Relaxed structures from a DFT study of Sb on Al's site at the top of the slip by 1/6[11-2] on (111) in Al (Fm-3m)

They can include metastable forms and reference structures, such as a clean host or a free molecule. Learned potentials proposed many of the starting structures, and made any amorphous part.

A guest at one site (Al119Sb), relaxed in r2SCAN with the slip held:
120
Lattice="8.4746 -4.8928 0 0 9.7857 0 -0.5367 1.3211 23.1766" pbc="T T T"
Al 5.65 -1.632 1.091
Al 1.412 0.815 1.091
Al 4.237 0.815 1.091
Al 7.063 0.816 1.091
Al 0 3.262 1.091
Al 2.824 3.263 1.091
Al 5.649 3.262 1.091
Al 1.412 5.709 1.091
Al 4.238 5.709 1.091
Al 7.062 5.709 1.09
Al 0 8.154 1.091
Al 2.825 8.155 1.091
Al 4.238 -0.817 3.387
Al 7.067 -0.818 3.387
Al -0.003 1.63 3.387
Al 2.824 1.631 3.386
Al 5.652 1.63 3.386
Al 1.412 4.08 3.387
Al 4.238 4.08 3.387
Al 7.057 4.074 3.386
Al 0.001 6.524 3.395
Al 2.825 6.529 3.387
Al 5.65 6.524 3.395
Al 1.41 8.968 3.388
Al 7.068 -2.45 5.701
Al 2.825 -0.002 5.681
Al 5.664 -0.008 5.682
Al 1.412 2.447 5.681
Al 4.236 2.446 5.681
Al 7.057 2.442 5.698
Al 0.007 4.89 5.7
Al 2.825 4.91 5.681
Al 5.643 4.891 5.698
Al 1.412 7.346 5.701
Al 4.238 7.347 5.7
Al -0.015 9.777 5.681
Al 1.368 0.79 7.937
Al 4.281 0.789 7.941
Al 2.823 3.313 7.941
Al 5.669 -1.637 8.004
Al 7.081 0.801 8
Al 0.017 3.253 8.019
Al 5.634 3.253 8.008
Al 1.417 5.728 8.004
Al 4.234 5.732 8
Al 7.044 5.695 8
Al -0.02 8.145 7.999
Al 2.825 8.174 8.019
Al 4.28 -0.877 10.35
Al 7.065 -0.82 10.337
Al -0.083 1.613 10.336
Sb 2.835 1.636 10.35
Al 5.736 1.63 10.329
Al 1.381 4.145 10.348
Al 7.053 4.072 10.332
Al 4.279 4.153 10.329
Al 0.004 6.517 10.332
Al 2.823 6.529 10.337
Al 5.646 6.53 10.333
Al 1.355 8.907 10.337
Al 7.952 -1.939 12.731
Al 6.525 0.5 12.736
Al 7.933 2.947 12.733
Al 5.115 2.953 12.741
Al 3.695 5.402 12.736
Al 6.519 5.397 12.733
Al 2.297 7.856 12.731
Al 5.125 -1.951 12.752
Al 0.856 0.494 12.758
Al 3.721 0.473 12.837
Al 2.27 2.985 12.837
Al 0.873 5.414 12.752
Al 7.934 -3.571 15.058
Al 3.702 -1.141 15.083
Al 6.526 -1.125 15.059
Al 2.285 1.318 15.081
Al 5.122 1.325 15.08
Al 7.935 1.324 15.059
Al 0.864 3.777 15.083
Al 3.709 3.774 15.08
Al 6.526 3.768 15.055
Al 2.289 6.215 15.059
Al 5.114 6.21 15.059
Al 0.874 8.656 15.058
Al 6.525 -2.757 17.365
Al 2.286 -0.313 17.371
Al 5.115 -0.311 17.368
Al 7.935 -0.307 17.371
Al 0.873 2.137 17.371
Al 3.7 2.136 17.371
Al 6.528 2.14 17.368
Al 2.288 4.585 17.368
Al 5.117 4.584 17.367
Al 7.939 4.583 17.362
Al 0.875 7.029 17.364
Al 3.701 7.025 17.371
Al 5.114 -1.942 19.67
Al 7.937 -1.94 19.669
Al 0.875 0.505 19.67
Al 3.701 0.504 19.67
Al 6.525 0.507 19.671
Al 2.288 2.953 19.669
Al 5.114 2.953 19.669
Al 7.939 2.953 19.67
Al 0.875 5.4 19.669
Al 3.701 5.398 19.671
Al 6.526 5.399 19.67
Al 2.288 7.844 19.67
Al 7.937 -3.572 21.967
Al 3.701 -1.126 21.966
Al 6.525 -1.125 21.967
Al 2.288 1.32 21.965
Al 5.114 1.321 21.967
Al 7.938 1.322 21.966
Al 0.875 3.768 21.966
Al 3.701 3.768 21.967
Al 6.526 3.768 21.967
Al 2.288 6.215 21.967
Al 5.113 6.214 21.967
Al 0.876 8.66 21.967

A guest at one site (Al119Sb), relaxed in r2SCAN with the slip held:
120
Lattice="8.4746 -4.8928 0 0 9.7857 0 -0.5367 1.3211 23.1766" pbc="T T T"
Al 5.655 -1.634 1.082
Al 1.412 0.816 1.082
Al 4.24 0.815 1.082
Al 7.063 0.816 1.091
Al 0 3.264 1.082
Al 2.825 3.264 1.082
Al 5.644 3.259 1.082
Al 1.413 5.714 1.081
Al 4.238 5.708 1.091
Al 7.06 5.708 1.082
Al -0.002 8.153 1.083
Al 2.826 8.153 1.082
Al 4.252 -0.824 3.373
Al 7.069 -0.818 3.393
Al 0 1.632 3.372
Al 2.825 1.631 3.372
Al 5.644 1.627 3.393
Al 1.413 4.095 3.373
Al 4.23 4.075 3.393
Al 7.046 4.068 3.372
Al -0.001 6.531 3.392
Al 2.826 6.53 3.393
Al 5.656 6.52 3.393
Al 1.413 8.969 3.372
Al 2.871 -0.025 5.627
Al 1.413 2.499 5.627
Al -0.046 9.76 5.626
Al 7.077 -2.454 5.71
Al 5.665 -0.012 5.699
Al 4.222 2.438 5.711
Al 7.045 2.438 5.697
Al 0.003 4.911 5.699
Al 2.822 4.912 5.699
Al 5.634 4.881 5.697
Al 4.254 7.333 5.699
Al 1.413 7.355 5.71
Al 5.65 -1.63 8.023
Sb 1.412 0.816 8.008
Al 4.317 0.815 8.025
Al 7.063 0.814 8.017
Al -0.04 3.33 8.025
Al 2.864 3.331 8.024
Al 5.649 3.261 8.015
Al 1.414 5.707 8.023
Al 4.236 5.71 8.017
Al 6.982 5.71 8.017
Al -0.038 8.084 8.017
Al 2.864 8.085 8.026
Al 4.22 -0.803 10.345
Al 5.674 1.644 10.347
Al 1.415 4.057 10.345
Al 4.26 4.092 10.347
Al 7.078 4.087 10.328
Al 0 6.499 10.348
Al 5.629 6.536 10.347
Al 7.045 -0.813 10.36
Al -0.042 1.648 10.431
Al 2.869 1.656 10.435
Al 2.818 6.508 10.36
Al 1.407 8.926 10.43
Al 5.11 -1.937 12.739
Al 6.524 0.512 12.741
Al 5.105 2.948 12.732
Al 7.939 2.954 12.726
Al 0.877 5.395 12.739
Al 3.706 5.394 12.741
Al 6.528 5.398 12.726
Al 7.928 -1.925 12.768
Al 0.885 0.51 12.765
Al 3.703 0.492 12.77
Al 2.279 2.961 12.77
Al 2.296 7.828 12.768
Al 6.526 3.768 15.048
Al 7.934 -3.572 15.06
Al 3.704 -1.129 15.066
Al 6.522 -1.122 15.062
Al 2.288 1.321 15.067
Al 5.115 1.324 15.057
Al 7.937 1.323 15.052
Al 0.874 3.772 15.066
Al 3.704 3.767 15.056
Al 2.289 6.209 15.062
Al 5.115 6.212 15.052
Al 0.874 8.657 15.061
Al 6.524 -2.756 17.358
Al 2.288 -0.312 17.361
Al 5.113 -0.308 17.362
Al 7.936 -0.307 17.36
Al 0.874 2.137 17.361
Al 3.702 2.137 17.359
Al 6.526 2.137 17.358
Al 2.289 4.582 17.362
Al 5.114 4.584 17.358
Al 7.937 4.582 17.358
Al 0.876 7.029 17.359
Al 3.702 7.027 17.361
Al 5.113 -1.941 19.661
Al 7.937 -1.94 19.661
Al 0.875 0.505 19.66
Al 3.701 0.505 19.662
Al 6.526 0.507 19.661
Al 2.289 2.952 19.661
Al 5.113 2.952 19.661
Al 7.938 2.952 19.66
Al 0.876 5.399 19.661
Al 3.701 5.399 19.662
Al 6.525 5.398 19.661
Al 2.288 7.844 19.661
Al 7.937 -3.572 21.959
Al 3.701 -1.127 21.959
Al 6.526 -1.125 21.958
Al 2.288 1.32 21.959
Al 5.114 1.322 21.959
Al 7.937 1.322 21.959
Al 0.875 3.769 21.959
Al 3.7 3.767 21.958
Al 6.525 3.767 21.958
Al 2.289 6.214 21.959
Al 5.112 6.214 21.959
Al 0.876 8.66 21.958

A guest at one site (Al119Sb), relaxed in r2SCAN with the slip held:
120
Lattice="8.4746 -4.8928 0 0 9.7857 0 -0.5367 1.3211 23.1766" pbc="T T T"
Al 5.656 -1.635 1.087
Al 1.412 0.815 1.067
Al 4.252 0.807 1.07
Al 7.069 0.812 1.088
Al 0 3.262 1.067
Al 2.825 3.262 1.067
Al 5.644 3.259 1.087
Al 1.413 5.725 1.07
Al 4.231 5.705 1.088
Al 7.048 5.699 1.07
Al -0.001 8.162 1.087
Al 2.825 8.161 1.087
Al -0.045 1.605 3.321
Al 2.87 1.606 3.321
Al 1.413 4.128 3.321
Al 4.255 -0.823 3.39
Al 7.078 -0.824 3.403
Al 5.666 1.619 3.391
Al 4.222 4.069 3.403
Al 7.045 4.069 3.39
Al 0.002 6.543 3.39
Al 2.823 6.543 3.39
Al 5.634 6.512 3.39
Al 1.412 8.988 3.403
Al 6.981 -2.446 5.715
Al 2.866 -0.07 5.715
Al 5.65 0 5.714
Sb 1.411 2.445 5.721
Al 4.318 2.447 5.713
Al 7.062 2.447 5.713
Al 5.65 4.893 5.714
Al -0.04 4.963 5.714
Al 2.865 4.963 5.713
Al 1.413 7.339 5.714
Al 4.237 7.339 5.713
Al -0.04 9.715 5.715
Al 5.632 -1.618 8.035
Al 4.222 0.824 8.024
Al 7.043 0.824 8.035
Al 5.666 3.274 8.034
Al 1.412 5.691 8.024
Al 4.255 5.717 8.034
Al 7.078 5.717 8.024
Al 0.003 8.133 8.036
Al 2.823 8.134 8.036
Al 1.414 0.761 8.11
Al -0.047 3.29 8.11
Al 2.873 3.289 8.109
Al 4.231 -0.813 10.348
Al 5.645 1.635 10.349
Al 7.068 4.08 10.347
Al -0.001 6.517 10.349
Al 2.826 6.518 10.349
Al 5.655 6.527 10.347
Al 7.045 -0.808 10.37
Al -0.002 1.63 10.374
Al 2.826 1.631 10.373
Al 1.413 4.079 10.372
Al 4.256 4.089 10.366
Al 1.41 8.951 10.37
Al 5.112 -1.941 12.734
Al 7.937 -1.937 12.745
Al 0.877 0.503 12.745
Al 3.703 0.503 12.74
Al 6.524 0.51 12.741
Al 2.287 2.952 12.746
Al 5.114 2.951 12.737
Al 7.937 2.951 12.734
Al 0.874 5.402 12.74
Al 3.7 5.399 12.737
Al 6.526 5.399 12.736
Al 2.291 7.841 12.741
Al 6.524 -1.125 15.05
Al 7.937 1.322 15.05
Al 3.702 3.768 15.049
Al 6.526 3.767 15.05
Al 5.113 6.214 15.049
Al 7.937 -3.573 15.05
Al 3.701 -1.127 15.051
Al 2.289 1.32 15.052
Al 5.113 1.322 15.051
Al 0.875 3.769 15.053
Al 2.289 6.213 15.051
Al 0.876 8.66 15.05
Al 6.525 -2.757 17.351
Al 2.288 -0.31 17.351
Al 5.113 -0.31 17.351
Al 7.937 -0.31 17.351
Al 0.875 2.136 17.351
Al 3.701 2.137 17.351
Al 6.526 2.137 17.351
Al 2.289 4.583 17.351
Al 5.113 4.583 17.351
Al 7.938 4.582 17.351
Al 0.876 7.03 17.351
Al 3.701 7.03 17.351
Al 5.112 -1.941 19.653
Al 7.938 -1.941 19.653
Al 0.876 0.506 19.653
Al 3.701 0.504 19.653
Al 6.526 0.506 19.654
Al 2.288 2.951 19.653
Al 5.114 2.953 19.653
Al 7.937 2.953 19.653
Al 0.875 5.4 19.653
Al 3.7 5.398 19.653
Al 6.525 5.398 19.652
Al 2.289 7.845 19.653
Al 0.875 3.768 21.949
Al 0.876 8.665 21.95
Al 7.936 -3.573 21.951
Al 3.701 -1.125 21.959
Al 6.523 -1.126 21.951
Al 2.29 1.319 21.951
Al 5.118 1.319 21.95
Al 7.938 1.323 21.951
Al 3.703 3.767 21.951
Al 6.526 3.768 21.959
Al 2.288 6.216 21.951
Al 5.108 6.211 21.95

A guest at one site (Al119Sb), relaxed in r2SCAN with the slip held:
120
Lattice="8.4746 -4.8928 0 0 9.7857 0 -0.5367 1.3211 23.1766" pbc="T T T"
Al 1.368 0.79 1.015
Al 4.282 0.791 1.014
Al 2.825 3.313 1.014
Al 5.667 -1.639 1.084
Al 7.078 0.804 1.085
Al 0.015 3.254 1.096
Al 5.635 3.253 1.096
Al 1.414 5.727 1.084
Al 4.235 5.728 1.084
Al 7.046 5.697 1.084
Al -0.017 8.147 1.084
Al 2.825 8.171 1.096
Al 8.393 -3.261 3.405
Al 4.277 -0.886 3.405
Al 7.062 -0.815 3.405
Sb 2.824 1.631 3.403
Al 5.731 1.632 3.404
Al 1.372 4.148 3.404
Al 4.279 4.147 3.404
Al 7.063 4.078 3.405
Al 0 6.524 3.405
Al 2.825 6.523 3.405
Al 5.65 6.524 3.404
Al 1.372 8.899 3.405
Al 7.047 -2.434 5.728
Al 5.634 0.009 5.716
Al 7.078 2.458 5.728
Al -0.017 4.901 5.728
Al 2.825 4.875 5.717
Al 5.667 4.9 5.728
Al 1.415 7.32 5.729
Al 4.235 7.32 5.729
Al 0.015 9.794 5.717
Al 2.824 -0.051 5.798
Al 1.367 2.471 5.798
Al 4.282 2.472 5.798
Al 5.643 -1.629 8.033
Al 7.057 0.819 8.033
Al 1.411 5.702 8.033
Al 4.238 5.702 8.034
Al 7.068 5.712 8.033
Al 0.006 8.157 8.033
Al 1.412 0.816 8.054
Al 4.238 0.815 8.054
Al -0.014 3.27 8.051
Al 2.825 3.263 8.054
Al 5.664 3.271 8.052
Al 2.824 8.138 8.051
Al 0 6.523 10.347
Al 5.649 6.524 10.347
Al 4.237 -0.818 10.355
Al 7.058 -0.813 10.355
Al -0.003 1.632 10.355
Al 2.825 1.631 10.358
Al 5.653 1.633 10.355
Al 1.41 4.078 10.355
Al 4.241 4.079 10.355
Al 7.067 4.08 10.355
Al 2.825 6.519 10.355
Al 1.412 8.967 10.355
Al 5.113 -1.943 12.734
Al 7.938 -1.94 12.733
Al 0.876 0.505 12.733
Al 3.701 0.504 12.735
Al 6.525 0.506 12.735
Al 2.288 2.953 12.735
Al 5.114 2.952 12.733
Al 7.938 2.951 12.734
Al 0.875 5.4 12.732
Al 3.7 5.398 12.735
Al 6.525 5.4 12.733
Al 2.289 7.845 12.734
Al 7.937 -3.572 15.043
Al 3.701 -1.126 15.043
Al 6.525 -1.125 15.044
Al 2.288 1.321 15.043
Al 5.113 1.321 15.044
Al 7.938 1.321 15.044
Al 0.875 3.768 15.043
Al 3.701 3.768 15.043
Al 6.526 3.767 15.043
Al 2.288 6.215 15.043
Al 5.113 6.214 15.044
Al 0.876 8.66 15.043
Al 6.525 -2.756 17.344
Al 2.288 -0.31 17.344
Al 5.113 -0.311 17.344
Al 7.938 -0.31 17.344
Al 0.875 2.136 17.344
Al 3.701 2.136 17.344
Al 6.526 2.137 17.344
Al 2.288 4.584 17.344
Al 5.113 4.583 17.344
Al 7.938 4.582 17.343
Al 0.875 7.03 17.344
Al 3.701 7.03 17.344
Al 7.936 -1.942 19.645
Al 0.874 0.504 19.645
Al 3.702 0.504 19.645
Al 6.53 0.503 19.644
Al 2.288 2.952 19.644
Al 5.115 2.951 19.644
Al 0.876 5.401 19.645
Al 3.701 5.401 19.645
Al 6.521 5.396 19.644
Al 2.288 7.85 19.644
Al 5.113 -1.941 19.652
Al 7.938 2.952 19.652
Al 7.923 -3.581 21.937
Al 2.288 1.32 21.934
Al 5.127 1.313 21.937
Al 0.876 3.767 21.934
Al 3.701 3.768 21.934
Al 2.288 6.231 21.937
Al 3.701 -1.119 21.954
Al 6.531 -1.129 21.954
Al 7.944 1.318 21.955
Al 6.52 3.764 21.954
Al 5.107 6.211 21.955
Al 0.875 8.667 21.954

A guest at one site (Al119Sb), relaxed in r2SCAN with the slip held:
120
Lattice="8.4746 -4.8928 0 0 9.7857 0 -0.5367 1.3211 23.1766" pbc="T T T"
Al 5.65 -1.631 1.098
Al 8.434 -1.56 1.098
Sb 1.414 0.816 1.102
Al 4.319 0.815 1.098
Al 7.062 0.815 1.099
Al 8.434 3.192 1.1
Al 2.865 3.332 1.098
Al 5.65 3.262 1.099
Al 1.412 5.708 1.098
Al 4.237 5.708 1.099
Al 6.981 5.708 1.099
Al 2.865 8.084 1.099
Al 4.222 -0.807 3.407
Al 7.045 -0.807 3.419
Al 5.666 1.643 3.419
Al 1.412 4.061 3.408
Al 4.255 4.085 3.419
Al 7.078 4.086 3.407
Al 0.002 6.504 3.419
Al 2.823 6.505 3.42
Al 5.634 6.536 3.419
Al -0.046 1.656 3.489
Al 2.871 1.657 3.489
Al 1.412 8.918 3.489
Al 7.048 -2.438 5.743
Al 2.825 0 5.746
Al 5.644 0.004 5.726
Al 1.412 2.447 5.746
Al 7.068 2.449 5.726
Al 4.252 2.455 5.743
Al 0 4.886 5.726
Al 2.826 4.886 5.726
Al 5.655 4.896 5.726
Al 1.412 7.322 5.743
Al 4.231 7.342 5.725
Al -0.001 9.785 5.745
Al 5.645 -1.628 8.038
Al 1.412 0.815 8.04
Al 4.24 0.816 8.038
Al 7.062 0.816 8.03
Al -0.001 3.264 8.038
Al 2.827 3.263 8.038
Al 5.654 3.264 8.038
Al 1.412 5.703 8.038
Al 4.237 5.708 8.03
Al 7.059 5.709 8.038
Al -0.001 8.152 8.038
Al 2.825 8.152 8.038
Al 4.237 -0.816 10.347
Al 7.062 -0.814 10.346
Al 0 1.632 10.347
Al 2.825 1.631 10.346
Al 5.65 1.631 10.347
Al 1.412 4.077 10.346
Al 4.238 4.078 10.347
Al 7.063 4.077 10.347
Al -0.001 6.524 10.347
Al 2.825 6.523 10.346
Al 5.649 6.523 10.347
Al 1.413 8.969 10.346
Al 5.112 -1.941 12.726
Al 7.937 -1.94 12.726
Al 0.876 0.505 12.725
Al 3.701 0.505 12.726
Al 6.526 0.506 12.726
Al 2.289 2.953 12.726
Al 5.113 2.952 12.726
Al 7.938 2.951 12.726
Al 0.876 5.399 12.726
Al 3.7 5.399 12.726
Al 6.525 5.398 12.726
Al 2.289 7.844 12.725
Al 7.938 -3.572 15.036
Al 3.701 -1.127 15.036
Al 6.526 -1.125 15.036
Al 2.288 1.32 15.035
Al 5.114 1.321 15.036
Al 7.938 1.322 15.036
Al 0.875 3.769 15.036
Al 3.7 3.768 15.036
Al 6.525 3.767 15.035
Al 2.289 6.214 15.035
Al 5.113 6.214 15.036
Al 0.876 8.661 15.036
Al 6.523 -2.757 17.336
Al 2.29 -0.312 17.336
Al 5.118 -0.312 17.335
Al 7.938 -0.308 17.336
Al 0.876 2.137 17.334
Al 3.703 2.136 17.335
Al 6.526 2.137 17.343
Al 2.288 4.585 17.335
Al 5.108 4.581 17.335
Al 7.936 4.582 17.336
Al 0.876 7.034 17.335
Al 3.701 7.029 17.343
Al 5.119 -1.945 19.648
Al 7.937 -1.941 19.628
Al 0.876 0.505 19.629
Al 3.715 0.497 19.631
Al 6.532 0.503 19.649
Al 5.107 2.949 19.648
Al 2.289 2.952 19.629
Al 7.937 2.959 19.648
Al 0.876 5.415 19.631
Al 3.694 5.396 19.649
Al 6.511 5.39 19.632
Al 2.289 7.852 19.648
Al 7.894 -3.597 21.883
Al 2.333 1.297 21.883
Al 0.876 3.818 21.883
Al 3.718 -1.134 21.951
Al 6.541 -1.134 21.963
Al 5.129 1.31 21.952
Al 7.94 1.34 21.951
Al 3.685 3.759 21.963
Al 6.508 3.76 21.951
Al 2.286 6.233 21.951
Al 5.097 6.202 21.952
Al 0.875 8.677 21.963
